Relaxed structures: amorphous Y0.7P0.3O1.8 on 4H-SiC

The learned potential PET-MAD made the insulator by melting and quenching. DFT then relaxed each cell, the stacks only partly.

A periodic stack with two interfaces, and hydrogen caps where the channel is cut (C120H24O73P10Si120Y24), relaxed in r2SCAN:
371
Lattice="9.2284 5.328 0 -9.2284 5.328 0 0 0 44.3189" pbc="T T T"
Si -6.146 5.306 0.035
Si -0.014 5.261 0
Si 6.147 5.278 0.002
Si 4.602 7.939 0.022
Si 3.047 5.281 0.081
Si 1.607 7.979 0.062
C -3.069 7.115 0.543
C -0.006 1.772 0.628
C 3.059 1.77 0.599
C -4.583 4.411 0.578
C -1.57 4.431 0.611
C 1.509 4.397 0.643
C 4.61 4.409 0.643
C 0.035 7.08 0.563
C 6.132 7.067 0.601
C 1.544 9.742 0.635
C -1.52 9.77 0.631
C 3.088 7.08 0.677
Si 0.002 1.777 2.502
Si 3.069 1.782 2.493
Si -4.6 4.434 2.499
Si -1.546 4.439 2.503
Si 1.529 4.423 2.515
Si 4.616 4.428 2.515
Si 7.692 4.442 2.509
Si -3.077 7.108 2.479
Si 0.009 7.1 2.5
Si 3.079 7.102 2.545
Si 6.148 7.096 2.506
Si 1.535 9.763 2.521
C -1.538 0.888 3.142
C 1.538 0.888 3.142
C -6.152 3.552 3.142
C -3.076 3.552 3.142
C 0 3.552 3.142
C 3.076 3.552 3.142
C 6.152 3.552 3.142
C -4.614 6.216 3.142
C -1.538 6.216 3.142
C 1.538 6.216 3.142
C 4.614 6.216 3.142
C 0 8.88 3.142
Si -1.538 0.888 5.036
Si 1.538 0.888 5.036
Si -6.152 3.552 5.036
Si -3.076 3.552 5.036
Si 0 3.552 5.036
Si 3.076 3.552 5.036
Si 6.152 3.552 5.036
Si -4.614 6.216 5.036
Si -1.538 6.216 5.036
Si 1.538 6.216 5.036
Si 4.614 6.216 5.036
Si 0 8.88 5.036
C -3.076 1.776 5.666
C 0 1.776 5.666
C 3.076 1.776 5.666
C -7.69 4.44 5.666
C -4.614 4.44 5.666
C -1.538 4.44 5.666
C 1.538 4.44 5.666
C 4.614 4.44 5.666
C 7.69 4.44 5.666
C -3.076 7.104 5.666
C 0 7.104 5.666
C 3.076 7.104 5.666
Si -3.076 1.776 7.554
Si 0 1.776 7.554
Si 3.076 1.776 7.554
Si -7.69 4.44 7.554
Si -4.614 4.44 7.554
Si -1.538 4.44 7.554
Si 1.538 4.44 7.554
Si 4.614 4.44 7.554
Si 7.69 4.44 7.554
Si -3.076 7.104 7.554
Si 0 7.104 7.554
Si 3.076 7.104 7.554
C 0 0 8.178
C -4.614 2.664 8.178
C -1.538 2.664 8.178
C 1.538 2.664 8.178
C 4.614 2.664 8.178
C -6.152 5.328 8.178
C -3.076 5.328 8.178
C 0 5.328 8.178
C 3.076 5.328 8.178
C 6.152 5.328 8.178
C -1.538 7.992 8.178
C 1.538 7.992 8.178
Si 0 0 10.071
Si -4.614 2.664 10.071
Si -1.538 2.664 10.071
Si 1.538 2.664 10.071
Si 4.614 2.664 10.071
Si -6.152 5.328 10.071
Si -3.076 5.328 10.071
Si 0 5.328 10.071
Si 3.076 5.328 10.071
Si 6.152 5.328 10.071
Si -1.538 7.992 10.071
Si 1.538 7.992 10.071
C -3.076 1.776 10.702
C 0 1.776 10.702
C 3.076 1.776 10.702
C -7.69 4.44 10.702
C -4.614 4.44 10.702
C -1.538 4.44 10.702
C 1.538 4.44 10.702
C 4.614 4.44 10.702
C 7.69 4.44 10.702
C -3.076 7.104 10.702
C 0 7.104 10.702
C 3.076 7.104 10.702
H -3.076 1.776 11.772
H 0 1.776 11.772
H 3.076 1.776 11.772
H -7.69 4.44 11.772
H -4.614 4.44 11.772
H -1.538 4.44 11.772
H 1.538 4.44 11.772
H 4.614 4.44 11.772
H 7.69 4.44 11.772
H -3.076 7.104 11.772
H 0 7.104 11.772
H 3.076 7.104 11.772
H -3.076 1.776 15.632
H 0 1.776 15.632
H 3.076 1.776 15.632
H -7.69 4.44 15.632
H -4.614 4.44 15.632
H -1.538 4.44 15.632
H 1.538 4.44 15.632
H 4.614 4.44 15.632
H 7.69 4.44 15.632
H -3.076 7.104 15.632
H 0 7.104 15.632
H 3.076 7.104 15.632
C -3.076 1.776 16.702
C 0 1.776 16.702
C 3.076 1.776 16.702
C -7.69 4.44 16.702
C -4.614 4.44 16.702
C -1.538 4.44 16.702
C 1.538 4.44 16.702
C 4.614 4.44 16.702
C 7.69 4.44 16.702
C -3.076 7.104 16.702
C 0 7.104 16.702
C 3.076 7.104 16.702
Si 0 0 17.333
Si -4.614 2.664 17.333
Si -1.538 2.664 17.333
Si 1.538 2.664 17.333
Si 4.614 2.664 17.333
Si -6.152 5.328 17.333
Si -3.076 5.328 17.333
Si 0 5.328 17.333
Si 3.076 5.328 17.333
Si 6.152 5.328 17.333
Si -1.538 7.992 17.333
Si 1.538 7.992 17.333
C 0 0 19.227
C -4.614 2.664 19.227
C -1.538 2.664 19.227
C 1.538 2.664 19.227
C 4.614 2.664 19.227
C -6.152 5.328 19.227
C -3.076 5.328 19.227
C 0 5.328 19.227
C 3.076 5.328 19.227
C 6.152 5.328 19.227
C -1.538 7.992 19.227
C 1.538 7.992 19.227
Si -3.076 1.776 19.85
Si 0 1.776 19.85
Si 3.076 1.776 19.85
Si -7.69 4.44 19.85
Si -4.614 4.44 19.85
Si -1.538 4.44 19.85
Si 1.538 4.44 19.85
Si 4.614 4.44 19.85
Si 7.69 4.44 19.85
Si -3.076 7.104 19.85
Si 0 7.104 19.85
Si 3.076 7.104 19.85
C -3.076 1.776 21.738
C 0 1.776 21.738
C 3.076 1.776 21.738
C -7.69 4.44 21.738
C -4.614 4.44 21.738
C -1.538 4.44 21.738
C 1.538 4.44 21.738
C 4.614 4.44 21.738
C 7.69 4.44 21.738
C -3.076 7.104 21.738
C 0 7.104 21.738
C 3.076 7.104 21.738
Si -1.538 0.888 22.369
Si 1.538 0.888 22.369
Si -6.152 3.552 22.369
Si -3.076 3.552 22.369
Si 0 3.552 22.369
Si 3.076 3.552 22.369
Si 6.152 3.552 22.369
Si -4.614 6.216 22.369
Si -1.538 6.216 22.369
Si 1.538 6.216 22.369
Si 4.614 6.216 22.369
Si 0 8.88 22.369
C -1.538 0.888 24.262
C 1.538 0.888 24.262
C -6.152 3.552 24.262
C -3.076 3.552 24.262
C 0 3.552 24.262
C 3.076 3.552 24.262
C 6.152 3.552 24.262
C -4.614 6.216 24.262
C -1.538 6.216 24.262
C 1.538 6.216 24.262
C 4.614 6.216 24.262
C 0 8.88 24.262
Si -3.075 1.78 24.913
Si 0.003 1.782 24.901
Si 3.079 1.782 24.886
Si -4.604 4.443 24.859
Si -1.538 4.44 24.899
Si 1.529 4.432 24.902
Si 4.618 4.433 24.928
Si 7.687 4.447 24.909
Si -3.075 7.109 24.933
Si 0.001 7.112 24.893
Si 3.075 7.101 24.866
Si 1.53 9.769 24.852
C -7.693 4.45 26.718
C -4.604 4.456 26.74
C 0.016 1.79 26.782
C 3.087 1.782 26.785
C 1.513 4.436 26.79
C 4.609 4.443 26.844
C -1.547 4.452 26.77
C 7.694 4.481 26.802
C 0.009 7.143 26.8
C 3.07 7.111 26.752
C -3.08 1.806 26.868
C -3.07 7.122 26.856
Si -6.155 5.332 27.228
Si -4.649 2.696 27.308
Si 1.552 8.022 27.323
Si 0.028 0.032 27.424
Si 1.553 2.652 27.442
Si 3.032 5.33 27.413
Si -0.027 5.357 27.395
Si -1.487 2.696 27.459
Si 4.6 2.655 27.533
Si -3.067 5.327 27.464
Si 6.154 5.34 27.476
Si -1.525 8.05 27.455
O -6.165 5.111 28.942
O -9.057 5.34 29.032
O -0.148 5.447 29.01
O 2.91 5.395 29.011
O 1.808 8.229 29.036
O 1.648 2.577 29.084
O -1.373 2.72 29.079
O -4.928 2.919 29.071
O -3.109 5.24 29.089
O 6.175 5.37 29.133
O -1.447 8.143 29.087
O 4.442 2.616 29.167
P -6.218 3.668 29.609
Y 0.404 3.85 30.405
Y 4.343 4.736 30.371
Y -1.724 6.379 30.377
Y 7.994 4.779 30.493
Y -3.022 2.726 30.605
Y -6.36 6.705 30.701
O -6.22 3.999 31.061
O -1.531 4.246 31.367
O 4.753 6.474 31.455
O -2.611 8.712 31.56
O 0.196 6.403 31.656
O -1.815 1.204 31.751
O 1.164 2.304 31.834
O 4.251 2.949 31.87
O 2.149 4.842 31.906
O -3.185 6.437 32.248
P -3.552 7.918 32.474
O 0.134 9.84 32.481
O -3.83 3.559 32.583
P 1.144 5.799 32.699
O -6.17 6.317 32.967
Y -0.346 1.466 33.278
Y -2.034 4.611 33.424
Y 2.563 3.124 33.487
Y 5.322 6.821 33.452
Y -5.589 4.384 33.565
O 0.325 4.781 33.566
O 1.924 6.771 33.551
O -3.578 8.334 33.922
P 0.095 9.294 33.931
O -0.663 8.007 34.204
O -2.013 2.52 34.328
O 1.534 9.272 34.513
O 8.499 5.07 34.703
O 3.428 4.726 34.838
O -3.703 5.314 34.915
O 1.03 2.454 34.986
O 4.234 7.958 35.015
O 5.691 5.51 35.483
Y -2.182 8.879 35.766
Y 2.208 7.438 35.862
P 4.344 4.899 36.044
Y -2.76 2.239 36.443
P -3.565 5.586 36.414
P 0.719 2.613 36.499
O 4.748 3.583 36.731
O -2.488 6.662 36.667
O -0.701 3.028 36.763
O 3.725 5.889 37.042
O -4.903 5.976 37.048
O 1.121 1.276 37.157
O 1.725 3.616 37.152
O -3.204 4.309 37.197
O -0.624 8.68 37.175
O 0.962 6.371 37.329
O 2.556 8.83 37.623
O 7.269 5.863 37.754
Y 3.147 2.156 38.084
Y -0.828 6.883 38.333
Y 0.802 9.95 38.281
Y 2.161 5.345 38.749
O -3.46 2.17 38.792
Y -5.013 4.17 38.84
P 6.748 6.355 39.121
O -6.757 5.862 39.342
O 3.143 3.494 39.816
O 6.056 5.2 39.897
O 0.328 5.379 39.863
O -0.104 8.637 39.922
O -1.235 1.396 39.997
O -4.316 5.895 40.353
O -2.429 4.266 40.469
O -2.013 6.723 40.523
O -5.975 3.638 40.728
O 3.047 6.574 40.706
P -2.945 5.592 40.993
Y -0.425 3.421 41.239
Y 4.352 4.608 41.415
Y 7.887 4.661 41.376
Y -6.286 6.709 41.376
Y 0.124 6.933 41.419
P 3.192 7.799 41.655
O 1.422 2.631 42.566
O 4.439 2.703 42.594
O -3.071 5.513 42.555
O 4.404 7.759 42.625
O 1.885 7.894 42.599
O -1.614 2.63 42.715
O 6.133 5.143 42.684
O -0.105 5.171 42.679
O -9.132 5.371 42.684
O -1.283 8.135 42.67
O -6.122 5.229 42.769
O 2.979 5.284 42.812
Si 1.501 2.643 44.231
Si 4.579 2.658 44.248
Si -1.559 2.633 44.314
Si -9.203 5.34 44.301
Si -3.067 5.343 44.251
Si -1.497 8.021 44.289

A periodic stack with two interfaces, and hydrogen caps where the channel is cut (C120H24O73P10Si120Y24), relaxed in r2SCAN:
371
Lattice="9.2284 5.328 0 -9.2284 5.328 0 0 0 44.9278" pbc="T T T"
Si -3.057 5.296 -0.002
Si 3.02 5.313 0.004
Si -1.557 2.651 0.101
Si 6.092 5.327 0.077
Si 9.205 5.335 0.387
C 3.042 7.128 0.529
C -7.687 4.444 0.575
C -4.623 4.396 0.562
C 1.493 4.431 0.626
C 4.585 4.414 0.631
C 7.654 4.442 0.635
C -6.166 7.091 0.583
C -3.109 7.084 0.631
C -0.025 7.094 0.571
C 0.014 1.782 0.669
C -1.536 4.428 0.658
C 6.131 7.083 0.682
Si -7.679 4.438 2.527
Si -4.615 4.43 2.476
Si -1.535 4.446 2.512
Si 1.528 4.438 2.493
Si 4.604 4.43 2.506
Si -6.149 7.105 2.477
Si -3.084 7.095 2.498
Si -0.001 7.089 2.469
Si 3.066 7.111 2.463
Si 6.138 7.105 2.539
Si 0.011 1.785 2.565
Si 7.678 4.435 2.559
C -1.538 0.888 3.142
C 1.538 0.888 3.142
C -6.152 3.552 3.142
C -3.076 3.552 3.142
C 0 3.552 3.142
C 3.076 3.552 3.142
C 6.152 3.552 3.142
C -4.614 6.216 3.142
C -1.538 6.216 3.142
C 1.538 6.216 3.142
C 4.614 6.216 3.142
C 0 8.88 3.142
Si -1.538 0.888 5.036
Si 1.538 0.888 5.036
Si -6.152 3.552 5.036
Si -3.076 3.552 5.036
Si 0 3.552 5.036
Si 3.076 3.552 5.036
Si 6.152 3.552 5.036
Si -4.614 6.216 5.036
Si -1.538 6.216 5.036
Si 1.538 6.216 5.036
Si 4.614 6.216 5.036
Si 0 8.88 5.036
C -3.076 1.776 5.666
C 0 1.776 5.666
C 3.076 1.776 5.666
C -7.69 4.44 5.666
C -4.614 4.44 5.666
C -1.538 4.44 5.666
C 1.538 4.44 5.666
C 4.614 4.44 5.666
C 7.69 4.44 5.666
C -3.076 7.104 5.666
C 0 7.104 5.666
C 3.076 7.104 5.666
Si -3.076 1.776 7.554
Si 0 1.776 7.554
Si 3.076 1.776 7.554
Si -7.69 4.44 7.554
Si -4.614 4.44 7.554
Si -1.538 4.44 7.554
Si 1.538 4.44 7.554
Si 4.614 4.44 7.554
Si 7.69 4.44 7.554
Si -3.076 7.104 7.554
Si 0 7.104 7.554
Si 3.076 7.104 7.554
C 0 0 8.178
C -4.614 2.664 8.178
C -1.538 2.664 8.178
C 1.538 2.664 8.178
C 4.614 2.664 8.178
C -6.152 5.328 8.178
C -3.076 5.328 8.178
C 0 5.328 8.178
C 3.076 5.328 8.178
C 6.152 5.328 8.178
C -1.538 7.992 8.178
C 1.538 7.992 8.178
Si 0 0 10.071
Si -4.614 2.664 10.071
Si -1.538 2.664 10.071
Si 1.538 2.664 10.071
Si 4.614 2.664 10.071
Si -6.152 5.328 10.071
Si -3.076 5.328 10.071
Si 0 5.328 10.071
Si 3.076 5.328 10.071
Si 6.152 5.328 10.071
Si -1.538 7.992 10.071
Si 1.538 7.992 10.071
C -3.076 1.776 10.702
C 0 1.776 10.702
C 3.076 1.776 10.702
C -7.69 4.44 10.702
C -4.614 4.44 10.702
C -1.538 4.44 10.702
C 1.538 4.44 10.702
C 4.614 4.44 10.702
C 7.69 4.44 10.702
C -3.076 7.104 10.702
C 0 7.104 10.702
C 3.076 7.104 10.702
H -3.076 1.776 11.772
H 0 1.776 11.772
H 3.076 1.776 11.772
H -7.69 4.44 11.772
H -4.614 4.44 11.772
H -1.538 4.44 11.772
H 1.538 4.44 11.772
H 4.614 4.44 11.772
H 7.69 4.44 11.772
H -3.076 7.104 11.772
H 0 7.104 11.772
H 3.076 7.104 11.772
H -3.076 1.776 15.632
H 0 1.776 15.632
H 3.076 1.776 15.632
H -7.69 4.44 15.632
H -4.614 4.44 15.632
H -1.538 4.44 15.632
H 1.538 4.44 15.632
H 4.614 4.44 15.632
H 7.69 4.44 15.632
H -3.076 7.104 15.632
H 0 7.104 15.632
H 3.076 7.104 15.632
C -3.076 1.776 16.702
C 0 1.776 16.702
C 3.076 1.776 16.702
C -7.69 4.44 16.702
C -4.614 4.44 16.702
C -1.538 4.44 16.702
C 1.538 4.44 16.702
C 4.614 4.44 16.702
C 7.69 4.44 16.702
C -3.076 7.104 16.702
C 0 7.104 16.702
C 3.076 7.104 16.702
Si 0 0 17.333
Si -4.614 2.664 17.333
Si -1.538 2.664 17.333
Si 1.538 2.664 17.333
Si 4.614 2.664 17.333
Si -6.152 5.328 17.333
Si -3.076 5.328 17.333
Si 0 5.328 17.333
Si 3.076 5.328 17.333
Si 6.152 5.328 17.333
Si -1.538 7.992 17.333
Si 1.538 7.992 17.333
C 0 0 19.227
C -4.614 2.664 19.227
C -1.538 2.664 19.227
C 1.538 2.664 19.227
C 4.614 2.664 19.227
C -6.152 5.328 19.227
C -3.076 5.328 19.227
C 0 5.328 19.227
C 3.076 5.328 19.227
C 6.152 5.328 19.227
C -1.538 7.992 19.227
C 1.538 7.992 19.227
Si -3.076 1.776 19.85
Si 0 1.776 19.85
Si 3.076 1.776 19.85
Si -7.69 4.44 19.85
Si -4.614 4.44 19.85
Si -1.538 4.44 19.85
Si 1.538 4.44 19.85
Si 4.614 4.44 19.85
Si 7.69 4.44 19.85
Si -3.076 7.104 19.85
Si 0 7.104 19.85
Si 3.076 7.104 19.85
C -3.076 1.776 21.738
C 0 1.776 21.738
C 3.076 1.776 21.738
C -7.69 4.44 21.738
C -4.614 4.44 21.738
C -1.538 4.44 21.738
C 1.538 4.44 21.738
C 4.614 4.44 21.738
C 7.69 4.44 21.738
C -3.076 7.104 21.738
C 0 7.104 21.738
C 3.076 7.104 21.738
Si -1.538 0.888 22.369
Si 1.538 0.888 22.369
Si -6.152 3.552 22.369
Si -3.076 3.552 22.369
Si 0 3.552 22.369
Si 3.076 3.552 22.369
Si 6.152 3.552 22.369
Si -4.614 6.216 22.369
Si -1.538 6.216 22.369
Si 1.538 6.216 22.369
Si 4.614 6.216 22.369
Si 0 8.88 22.369
C -1.538 0.888 24.262
C 1.538 0.888 24.262
C -6.152 3.552 24.262
C -3.076 3.552 24.262
C 0 3.552 24.262
C 3.076 3.552 24.262
C 6.152 3.552 24.262
C -4.614 6.216 24.262
C -1.538 6.216 24.262
C 1.538 6.216 24.262
C 4.614 6.216 24.262
C 0 8.88 24.262
Si 1.531 4.435 24.84
Si -3.056 1.779 24.924
Si 0.003 1.777 24.933
Si -4.61 4.431 24.913
Si -1.54 4.445 24.904
Si 4.623 4.429 24.865
Si 7.698 4.451 24.919
Si -6.146 7.098 24.892
Si -3.067 7.099 24.885
Si 0.008 7.115 24.889
Si 3.072 7.113 24.855
Si 1.524 9.773 24.904
C 1.542 4.431 26.729
C 0.053 7.129 26.741
C -3.031 1.783 26.819
C 0.028 1.813 26.836
C -4.606 4.417 26.829
C -7.705 4.46 26.772
C -1.523 4.474 26.806
C 7.696 4.465 26.805
C -6.11 7.106 26.765
C -3.03 7.109 26.77
C 3.092 7.112 26.769
C 4.633 4.415 26.868
Si 3.065 5.326 27.027
Si -6.179 5.333 27.398
Si -3.07 5.342 27.357
Si 0.042 5.381 27.374
Si -4.565 7.922 27.396
Si -1.458 8.011 27.42
Si 0.003 0.038 27.479
Si -1.499 2.721 27.513
Si 1.6 2.674 27.454
Si 6.185 5.348 27.487
Si 4.652 7.937 27.461
Si 1.556 8.031 27.453
O 1.804 2.79 29.029
O -6.233 5.388 28.996
O 0.197 5.388 28.961
O -1.308 7.992 29.001
O -0.073 0.088 29.124
O -1.518 2.87 29.136
O 6.049 5.361 29.111
O -3.133 5.471 29.106
O -4.335 7.737 29.102
O 4.541 7.725 29.065
O 1.7 8.136 29.058
P -3.761 6.617 30.042
Y -5.712 3.761 30.455
Y 0.058 8.874 30.454
Y -1.685 1.081 30.552
Y -0.979 5.075 30.575
Y 4.308 5.663 30.567
Y 2.145 1.52 30.744
O -4.869 6.08 30.911
O -2.616 6.968 30.97
O 0.806 3.868 31.515
O -7.329 4.74 31.497
O 2.668 7.044 31.54
O -1.559 9.738 31.591
O 5.724 6.631 31.72
O 0.17 6.835 31.685
O 4.267 3.984 31.835
O 0.126 1.52 31.927
O -1.522 3.317 32.081
P -0.031 2.965 32.433
O -4.731 3.858 32.475
P 1.484 6.826 32.49
Y -3.022 8.626 32.631
O 2.771 1.844 32.984
Y -3.337 2.647 33.432
Y -6.073 5.155 33.44
O 1.635 5.648 33.379
O 1.375 8.131 33.427
Y 2.877 3.837 33.755
O 0.316 3.151 33.898
O -2.834 6.778 33.919
O 5.159 4.276 34.42
O -2.252 4.358 34.509
O 4.448 6.675 34.778
O 6.861 6.109 34.884
P -2.881 5.694 34.994
P 1.219 8.472 35.019
O 0.016 9.372 35.12
P 5.457 5.56 35.235
O -6.712 3.953 35.261
O -4.389 5.424 35.336
Y -0.007 4.498 35.823
O 2.169 4.532 35.75
O 1.166 7.19 35.804
O -1.987 6.05 36.202
Y -0.529 0.585 36.328
O -0.17 2.632 36.746
O 5.217 5.34 36.711
Y 3.078 6.217 36.773
Y -5.609 4.863 37.287
O -7.687 5.542 37.524
O 2.924 8.224 37.943
O -3.319 4.255 38.086
O 0.245 5.374 38.197
O 8.374 5.739 38.413
O -4.451 6.683 38.36
O 2.765 2.833 38.458
Y -2.124 6.438 38.498
O -1.386 8.404 38.454
Y 0.657 2.142 38.789
Y 0.646 9.142 38.839
O 2.692 5.641 38.905
O 5.601 7.224 38.972
P 4.058 2.482 39.162
P -3.056 3.294 39.268
P 1.229 5.533 39.377
O 4.997 3.654 39.45
O -1.561 3.333 39.646
Y 6.926 4.861 39.707
Y 3.491 7.651 40.029
O 0.984 6.901 40.077
O -6.893 4.157 40.331
O 1.113 4.37 40.386
O -3.964 3.824 40.455
O -5.536 7.226 40.572
O -2.242 6.369 40.675
O -0.476 9.36 40.846
O 0.565 1.564 40.868
O 4.436 5.935 41.375
O 6.739 6.712 41.431
Y -4.139 5.808 41.716
Y -0.539 3.207 41.801
Y -7.979 5.045 41.889
Y -0.559 7.227 41.888
Y 3.103 3.71 41.974
P 5.537 6.463 42.315
O 1.473 2.717 43.228
O -6.108 5.302 43.19
O -0.117 5.294 43.175
O 4.907 7.654 43.17
O -4.708 7.917 43.213
O 1.234 8.253 43.171
O -3.007 5.23 43.333
O 2.959 5.253 43.346
O 5.963 5.367 43.342
O -1.736 8.13 43.344
O -1.485 2.486 43.464
Si -6.121 5.335 44.822
Si -0.035 5.304 44.814
Si -4.626 7.963 44.849
Si 1.459 8.008 44.773
Si 1.539 2.68 44.868
Si 4.641 7.932 44.872
Si -1.595 7.971 44.918
